Relaxed crystal structures

Ag4CdSi2S7 (Cc), relaxed in HSE06:
{"group": "Cc", "cell": {"a": 17.284, "b": 6.79, "c": 10.584, "beta": 93.65}, "sites": [["Ag", "4a", 0, 0.1127, 0], ["Ag", "4a", 0.0654, 0.2986, 0.357], ["Ag", "4a", 0.2147, 0.3149, 0.0749], ["Ag", "4a", 0.2745, 0.177, 0.4531], ["Cd", "4a", 0.4259, 0.1716, 0.168], ["Si", "4a", 0.1379, 0.1819, 0.7127], ["Si", "4a", 0.3459, 0.3247, 0.7866], ["S", "4a", 0.0486, 0.3195, 0.8125], ["S", "4a", 0.1098, 0.1126, 0.1717], ["S", "4a", 0.1606, 0.3367, 0.5492], ["S", "4a", 0.2424, 0.1775, 0.8516], ["S", "4a", 0.3182, 0.373, 0.2573], ["S", "4a", 0.3865, 0.1878, 0.6231], ["S", "4a", 0.4323, 0.2883, 0.9365]]}

CdAu4Ge2S7 (Cc), relaxed in HSE06:
{"group": "Cc", "cell": {"a": 18.097, "b": 6.965, "c": 10.783, "beta": 98.47}, "sites": [["Au", "4a", 0, 0.0211, 0], ["Au", "4a", 0.1009, 0.2316, 0.3398], ["Au", "4a", 0.2505, 0.2986, 0.0412], ["Au", "4a", 0.2434, 0.2619, 0.513], ["Cd", "4a", 0.4114, 0.1728, 0.143], ["Ge", "4a", 0.1153, 0.1991, 0.6998], ["Ge", "4a", 0.3319, 0.3339, 0.7663], ["S", "4a", 0.0297, 0.3143, 0.8016], ["S", "4a", 0.1059, 0.1094, 0.142], ["S", "4a", 0.1247, 0.3876, 0.5338], ["S", "4a", 0.2314, 0.185, 0.8355], ["S", "4a", 0.308, 0.3515, 0.2474], ["S", "4a", 0.366, 0.1915, 0.5983], ["S", "4a", 0.4272, 0.2646, 0.9144]]}

Ag4ZnGe2S7 (Cc), relaxed in HSE06:
{"group": "Cc", "cell": {"a": 17.487, "b": 6.777, "c": 10.515, "beta": 94}, "sites": [["Ag", "4a", 0, 0.1352, 0], ["Ag", "4a", 0.0628, 0.3122, 0.3595], ["Ag", "4a", 0.2186, 0.3239, 0.0852], ["Ag", "4a", 0.2822, 0.1687, 0.4515], ["Zn", "4a", 0.4261, 0.179, 0.1631], ["Ge", "4a", 0.1372, 0.1762, 0.7077], ["Ge", "4a", 0.3509, 0.3207, 0.7912], ["S", "4a", 0.0394, 0.3191, 0.7991], ["S", "4a", 0.1098, 0.1332, 0.1706], ["S", "4a", 0.1676, 0.3322, 0.5379], ["S", "4a", 0.2425, 0.1822, 0.8602], ["S", "4a", 0.3284, 0.3592, 0.2544], ["S", "4a", 0.3918, 0.1588, 0.6252], ["S", "4a", 0.4395, 0.2965, 0.9532]]}

Ag4BeGe2S7 (Cc), relaxed in HSE06:
{"group": "Cc", "cell": {"a": 17.346, "b": 6.6, "c": 10.342, "beta": 94.29}, "sites": [["Ag", "4a", 0, 0.1516, 0], ["Ag", "4a", 0.0601, 0.3213, 0.3666], ["Ag", "4a", 0.2256, 0.3238, 0.0975], ["Ag", "4a", 0.2883, 0.164, 0.4501], ["Be", "4a", 0.4275, 0.1866, 0.1623], ["Ge", "4a", 0.1368, 0.1742, 0.7038], ["Ge", "4a", 0.3551, 0.3126, 0.7973], ["S", "4a", 0.0327, 0.3144, 0.785], ["S", "4a", 0.1108, 0.1447, 0.173], ["S", "4a", 0.1721, 0.3313, 0.5341], ["S", "4a", 0.2417, 0.192, 0.8626], ["S", "4a", 0.3414, 0.3537, 0.2537], ["S", "4a", 0.3948, 0.129, 0.6334], ["S", "4a", 0.4407, 0.2948, 0.9708]]}

Ag4ZnSi2S7 (Cc), relaxed in HSE06:
{"group": "Cc", "cell": {"a": 17.153, "b": 6.67, "c": 10.488, "beta": 94.22}, "sites": [["Ag", "4a", 0, 0.122, 0], ["Ag", "4a", 0.0592, 0.3028, 0.3652], ["Ag", "4a", 0.2162, 0.3174, 0.0874], ["Ag", "4a", 0.2783, 0.1715, 0.4578], ["Zn", "4a", 0.4225, 0.1774, 0.1712], ["Si", "4a", 0.1347, 0.1802, 0.7134], ["Si", "4a", 0.3461, 0.3192, 0.7969], ["S", "4a", 0.0401, 0.3187, 0.8033], ["S", "4a", 0.1078, 0.1211, 0.178], ["S", "4a", 0.162, 0.3322, 0.5496], ["S", "4a", 0.2385, 0.1854, 0.8588], ["S", "4a", 0.3252, 0.3686, 0.2621], ["S", "4a", 0.3875, 0.1664, 0.6374], ["S", "4a", 0.43, 0.2874, 0.9556]]}
